Relaxed structures from a DFT study of BH2 adsorbed on Ru(10-15)

They can include metastable forms and reference structures, such as a clean host or a free molecule. Learned potentials proposed many of the starting structures, and made any amorphous part.

A slab (BH2Ru80), relaxed in rev-vdW-DF2 with the first 40 atoms held:
83
Lattice="12.5651 0 0 -1.1695 10.7792 0 0 0 22.5" pbc="T T F"
Ru 6.883 0.747 6
Ru 6.591 3.442 6
Ru 6.299 6.136 6
Ru 6.006 8.831 6
Ru 0.308 0.034 6.134
Ru 0.016 2.728 6.134
Ru -0.276 5.423 6.134
Ru -0.569 8.118 6.134
Ru 4.544 1.856 6.804
Ru 4.252 4.551 6.804
Ru 3.96 7.246 6.804
Ru 3.667 9.941 6.804
Ru 10.535 1.143 6.937
Ru 10.242 3.838 6.937
Ru 9.95 6.533 6.937
Ru 9.657 9.227 6.937
Ru 2.498 0.271 7.607
Ru 2.205 2.966 7.607
Ru 1.913 5.661 7.607
Ru 1.621 8.355 7.607
Ru 8.196 2.252 7.741
Ru 7.903 4.947 7.741
Ru 7.611 7.642 7.741
Ru 7.318 10.337 7.741
Ru 0.159 1.381 8.411
Ru -0.134 4.075 8.411
Ru -0.426 6.77 8.411
Ru -0.718 9.465 8.411
Ru 6.149 0.667 8.544
Ru 5.857 3.362 8.544
Ru 5.564 6.057 8.544
Ru 5.272 8.752 8.544
Ru 10.385 2.49 9.214
Ru 10.092 5.185 9.214
Ru 9.8 7.88 9.214
Ru 9.508 10.574 9.214
Ru 3.81 1.777 9.348
Ru 3.518 4.471 9.348
Ru 3.225 7.166 9.348
Ru 2.933 9.861 9.348
Ru 8.336 0.905 9.996
Ru 8.033 3.607 9.995
Ru 7.764 6.295 10.006
Ru 7.45 8.979 9.995
Ru 1.766 0.19 10.124
Ru 1.473 2.887 10.121
Ru 1.181 5.58 10.116
Ru 0.892 8.276 10.117
Ru 6.01 2.004 10.82
Ru 5.705 4.715 10.8
Ru 5.412 7.398 10.803
Ru 5.133 10.114 10.819
Ru 11.979 1.299 10.938
Ru 11.682 3.991 10.941
Ru 11.382 6.688 10.937
Ru 11.096 9.387 10.941
Ru 3.926 0.427 11.649
Ru 3.34 5.817 11.646
Ru 9.647 2.465 11.695
Ru 3.635 3.113 11.661
Ru 9.331 5.098 11.736
Ru 9.037 7.801 11.736
Ru 3.056 8.516 11.656
Ru 8.781 10.44 11.695
Ru 1.562 1.534 12.344
Ru 1.279 4.219 12.337
Ru 0.988 6.925 12.324
Ru 0.689 9.621 12.34
Ru 7.237 3.542 12.473
Ru 6.977 6.211 12.471
Ru 6.659 8.875 12.474
Ru 7.633 0.831 12.567
Ru 11.84 2.635 13.112
Ru 11.599 5.364 13.087
Ru 11.308 8.027 13.087
Ru 10.96 10.745 13.113
Ru 5.318 1.946 13.242
Ru 5.018 4.634 13.233
Ru 4.729 7.33 13.236
Ru 4.442 10.021 13.241
B 9.879 1.071 13.312
H 8.787 0.953 14.057
H 10.903 1.182 14.19

A slab (BH2Ru80), relaxed in rev-vdW-DF2 with the first 40 atoms held:
83
Lattice="12.5651 0 0 -1.1695 10.7792 0 0 0 22.5" pbc="T T F"
Ru 6.883 0.747 6
Ru 6.591 3.442 6
Ru 6.299 6.136 6
Ru 6.006 8.831 6
Ru 0.308 0.034 6.134
Ru 0.016 2.728 6.134
Ru -0.276 5.423 6.134
Ru -0.569 8.118 6.134
Ru 4.544 1.856 6.804
Ru 4.252 4.551 6.804
Ru 3.96 7.246 6.804
Ru 3.667 9.941 6.804
Ru 10.535 1.143 6.937
Ru 10.242 3.838 6.937
Ru 9.95 6.533 6.937
Ru 9.657 9.227 6.937
Ru 2.498 0.271 7.607
Ru 2.205 2.966 7.607
Ru 1.913 5.661 7.607
Ru 1.621 8.355 7.607
Ru 8.196 2.252 7.741
Ru 7.903 4.947 7.741
Ru 7.611 7.642 7.741
Ru 7.318 10.337 7.741
Ru 0.159 1.381 8.411
Ru -0.134 4.075 8.411
Ru -0.426 6.77 8.411
Ru -0.718 9.465 8.411
Ru 6.149 0.667 8.544
Ru 5.857 3.362 8.544
Ru 5.564 6.057 8.544
Ru 5.272 8.752 8.544
Ru 10.385 2.49 9.214
Ru 10.092 5.185 9.214
Ru 9.8 7.88 9.214
Ru 9.508 10.574 9.214
Ru 3.81 1.777 9.348
Ru 3.518 4.471 9.348
Ru 3.225 7.166 9.348
Ru 2.933 9.861 9.348
Ru 8.338 0.911 10.001
Ru 8.055 3.6 10.008
Ru 7.754 6.289 10.001
Ru 7.457 8.989 10.008
Ru 1.769 0.19 10.118
Ru 1.474 2.89 10.111
Ru 1.183 5.576 10.111
Ru 0.891 8.277 10.119
Ru 6.003 2.016 10.796
Ru 5.712 4.71 10.797
Ru 5.419 7.406 10.799
Ru 5.126 10.099 10.8
Ru 11.978 1.292 10.943
Ru 11.674 3.993 10.938
Ru 11.391 6.697 10.943
Ru 11.095 9.383 10.943
Ru 3.926 0.423 11.649
Ru 3.636 3.127 11.64
Ru 3.343 5.811 11.644
Ru 3.047 8.513 11.644
Ru 9.628 2.411 11.733
Ru 9.335 5.1 11.733
Ru 9.044 7.79 11.73
Ru 8.751 10.501 11.729
Ru 1.606 1.554 12.318
Ru 1.268 4.227 12.328
Ru 1.025 6.906 12.319
Ru 0.71 9.621 12.341
Ru 7.536 0.829 12.473
Ru 7.262 3.516 12.473
Ru 6.953 6.2 12.474
Ru 6.661 8.903 12.496
Ru 11.896 2.656 13.092
Ru 11.601 5.347 13.092
Ru 11.338 8.014 13.141
Ru 11.039 10.774 13.142
Ru 5.314 1.943 13.228
Ru 5.025 4.634 13.232
Ru 4.727 7.326 13.229
Ru 4.437 10.029 13.231
B 9.583 9.22 13.367
H 9.848 8.175 14.174
H 9.617 10.297 14.175

A slab (BH2Ru80), relaxed in rev-vdW-DF2 with the first 40 atoms held:
83
Lattice="12.5651 0 0 -1.1695 10.7792 0 0 0 22.5" pbc="T T F"
Ru 6.883 0.747 6
Ru 6.591 3.442 6
Ru 6.299 6.136 6
Ru 6.006 8.831 6
Ru 0.308 0.034 6.134
Ru 0.016 2.728 6.134
Ru -0.276 5.423 6.134
Ru -0.569 8.118 6.134
Ru 4.544 1.856 6.804
Ru 4.252 4.551 6.804
Ru 3.96 7.246 6.804
Ru 3.667 9.941 6.804
Ru 10.535 1.143 6.937
Ru 10.242 3.838 6.937
Ru 9.95 6.533 6.937
Ru 9.657 9.227 6.937
Ru 2.498 0.271 7.607
Ru 2.205 2.966 7.607
Ru 1.913 5.661 7.607
Ru 1.621 8.355 7.607
Ru 8.196 2.252 7.741
Ru 7.903 4.947 7.741
Ru 7.611 7.642 7.741
Ru 7.318 10.337 7.741
Ru 0.159 1.381 8.411
Ru -0.134 4.075 8.411
Ru -0.426 6.77 8.411
Ru -0.718 9.465 8.411
Ru 6.149 0.667 8.544
Ru 5.857 3.362 8.544
Ru 5.564 6.057 8.544
Ru 5.272 8.752 8.544
Ru 10.385 2.49 9.214
Ru 10.092 5.185 9.214
Ru 9.8 7.88 9.214
Ru 9.508 10.574 9.214
Ru 3.81 1.777 9.348
Ru 3.518 4.471 9.348
Ru 3.225 7.166 9.348
Ru 2.933 9.861 9.348
Ru 8.35 0.906 10.002
Ru 8.057 3.601 10.005
Ru 7.765 6.295 10.004
Ru 7.473 8.991 10.002
Ru 1.772 0.197 10.118
Ru 1.472 2.878 10.114
Ru 1.179 5.588 10.113
Ru 0.895 8.271 10.118
Ru 5.992 2.017 10.801
Ru 5.697 4.709 10.8
Ru 5.408 7.402 10.801
Ru 5.121 10.098 10.792
Ru 11.968 1.301 10.929
Ru 11.653 3.991 10.918
Ru 11.383 6.687 10.928
Ru 11.087 9.382 10.933
Ru 3.928 0.431 11.658
Ru 9.633 2.4 11.747
Ru 3.651 3.124 11.657
Ru 9.33 5.105 11.747
Ru 3.36 5.817 11.657
Ru 9.047 7.806 11.738
Ru 3.053 8.505 11.658
Ru 8.758 10.492 11.739
Ru 1.563 1.498 12.327
Ru 0.97 6.954 12.327
Ru 0.706 9.619 12.32
Ru 1.264 4.227 12.389
Ru 7.549 0.829 12.464
Ru 7.279 3.5 12.465
Ru 6.981 6.227 12.465
Ru 6.675 8.896 12.463
Ru 11.842 2.625 13.078
Ru 11.544 5.367 13.077
Ru 11.305 8.043 13.079
Ru 11.014 10.739 13.079
Ru 5.358 1.904 13.249
Ru 4.765 7.374 13.248
Ru 4.456 10.027 13.232
Ru 5.136 4.647 13.342
B 3.062 4.423 13.423
H 1.859 4.291 14.043
H 3.77 4.502 14.53

A slab (BH2Ru80), relaxed in rev-vdW-DF2 with the first 40 atoms held:
83
Lattice="12.5651 0 0 -1.1695 10.7792 0 0 0 22.5" pbc="T T F"
Ru 6.883 0.747 6
Ru 6.591 3.442 6
Ru 6.299 6.136 6
Ru 6.006 8.831 6
Ru 0.308 0.034 6.134
Ru 0.016 2.728 6.134
Ru -0.276 5.423 6.134
Ru -0.569 8.118 6.134
Ru 4.544 1.856 6.804
Ru 4.252 4.551 6.804
Ru 3.96 7.246 6.804
Ru 3.667 9.941 6.804
Ru 10.535 1.143 6.937
Ru 10.242 3.838 6.937
Ru 9.95 6.533 6.937
Ru 9.657 9.227 6.937
Ru 2.498 0.271 7.607
Ru 2.205 2.966 7.607
Ru 1.913 5.661 7.607
Ru 1.621 8.355 7.607
Ru 8.196 2.252 7.741
Ru 7.903 4.947 7.741
Ru 7.611 7.642 7.741
Ru 7.318 10.337 7.741
Ru 0.159 1.381 8.411
Ru -0.134 4.075 8.411
Ru -0.426 6.77 8.411
Ru -0.718 9.465 8.411
Ru 6.149 0.667 8.544
Ru 5.857 3.362 8.544
Ru 5.564 6.057 8.544
Ru 5.272 8.752 8.544
Ru 10.385 2.49 9.214
Ru 10.092 5.185 9.214
Ru 9.8 7.88 9.214
Ru 9.508 10.574 9.214
Ru 3.81 1.777 9.348
Ru 3.518 4.471 9.348
Ru 3.225 7.166 9.348
Ru 2.933 9.861 9.348
Ru 8.337 0.908 10.007
Ru 8.045 3.604 10.002
Ru 7.763 6.295 10.009
Ru 7.464 8.985 10.01
Ru 1.766 0.192 10.121
Ru 1.476 2.891 10.118
Ru 1.18 5.586 10.111
Ru 0.89 8.275 10.112
Ru 6.007 2.011 10.803
Ru 5.707 4.713 10.797
Ru 5.416 7.405 10.8
Ru 5.129 10.107 10.804
Ru 11.975 1.297 10.932
Ru 11.682 3.985 10.946
Ru 11.378 6.684 10.942
Ru 11.094 9.387 10.945
Ru 3.92 0.427 11.647
Ru 3.338 5.812 11.643
Ru 3.049 8.509 11.647
Ru 9.633 2.423 11.736
Ru 3.634 3.118 11.651
Ru 9.335 5.098 11.735
Ru 9.039 7.784 11.736
Ru 8.74 10.47 11.755
Ru 1.565 1.549 12.333
Ru 1.317 4.25 12.318
Ru 0.975 6.933 12.327
Ru 0.72 9.602 12.327
Ru 7.55 0.83 12.509
Ru 7.244 3.525 12.473
Ru 6.967 6.21 12.472
Ru 6.653 8.886 12.479
Ru 11.846 2.635 13.1
Ru 11.613 5.335 13.087
Ru 11.316 8.038 13.087
Ru 11.026 10.749 13.1
Ru 5.31 1.942 13.231
Ru 5.022 4.634 13.232
Ru 4.724 7.325 13.233
Ru 4.434 10.021 13.231
B 10.144 1.173 13.496
H 9.213 10.537 13.562
H 9.665 1.338 14.601

A slab (BH2Ru80), relaxed in rev-vdW-DF2 with the first 40 atoms held:
83
Lattice="12.5651 0 0 -1.1695 10.7792 0 0 0 22.5" pbc="T T F"
Ru 6.883 0.747 6
Ru 6.591 3.442 6
Ru 6.299 6.136 6
Ru 6.006 8.831 6
Ru 0.308 0.034 6.134
Ru 0.016 2.728 6.134
Ru -0.276 5.423 6.134
Ru -0.569 8.118 6.134
Ru 4.544 1.856 6.804
Ru 4.252 4.551 6.804
Ru 3.96 7.246 6.804
Ru 3.667 9.941 6.804
Ru 10.535 1.143 6.937
Ru 10.242 3.838 6.937
Ru 9.95 6.533 6.937
Ru 9.657 9.227 6.937
Ru 2.498 0.271 7.607
Ru 2.205 2.966 7.607
Ru 1.913 5.661 7.607
Ru 1.621 8.355 7.607
Ru 8.196 2.252 7.741
Ru 7.903 4.947 7.741
Ru 7.611 7.642 7.741
Ru 7.318 10.337 7.741
Ru 0.159 1.381 8.411
Ru -0.134 4.075 8.411
Ru -0.426 6.77 8.411
Ru -0.718 9.465 8.411
Ru 6.149 0.667 8.544
Ru 5.857 3.362 8.544
Ru 5.564 6.057 8.544
Ru 5.272 8.752 8.544
Ru 10.385 2.49 9.214
Ru 10.092 5.185 9.214
Ru 9.8 7.88 9.214
Ru 9.508 10.574 9.214
Ru 3.81 1.777 9.348
Ru 3.518 4.471 9.348
Ru 3.225 7.166 9.348
Ru 2.933 9.861 9.348
Ru 8.348 0.907 10.01
Ru 8.047 3.6 10.025
Ru 7.764 6.294 10.01
Ru 7.471 8.991 10.01
Ru 1.765 0.192 10.123
Ru 1.473 2.887 10.119
Ru 1.181 5.58 10.123
Ru 0.892 8.276 10.117
Ru 5.99 2.005 10.807
Ru 5.696 4.718 10.807
Ru 5.417 7.401 10.796
Ru 5.123 10.104 10.796
Ru 11.976 1.302 10.944
Ru 11.685 3.992 10.944
Ru 11.38 6.687 10.935
Ru 11.088 9.384 10.936
Ru 3.922 0.407 11.625
Ru 3.673 3.126 11.567
Ru 3.334 5.834 11.625
Ru 3.05 8.511 11.646
Ru 9.62 2.407 11.749
Ru 9.331 5.103 11.748
Ru 9.04 7.797 11.748
Ru 8.753 10.494 11.744
Ru 0.988 6.93 12.327
Ru 0.699 9.613 12.326
Ru 1.582 1.547 12.374
Ru 1.292 4.218 12.377
Ru 7.554 0.817 12.475
Ru 7.22 3.51 12.494
Ru 6.971 6.216 12.474
Ru 6.663 8.905 12.474
Ru 11.856 2.651 13.092
Ru 11.596 5.352 13.082
Ru 11.302 8.045 13.081
Ru 11.014 10.733 13.083
Ru 4.738 7.335 13.229
Ru 4.446 10.02 13.23
Ru 5.262 1.935 13.274
Ru 4.97 4.629 13.274
B 3.286 3.087 13.621
H 3.557 2.042 14.31
H 3.324 4.166 14.309
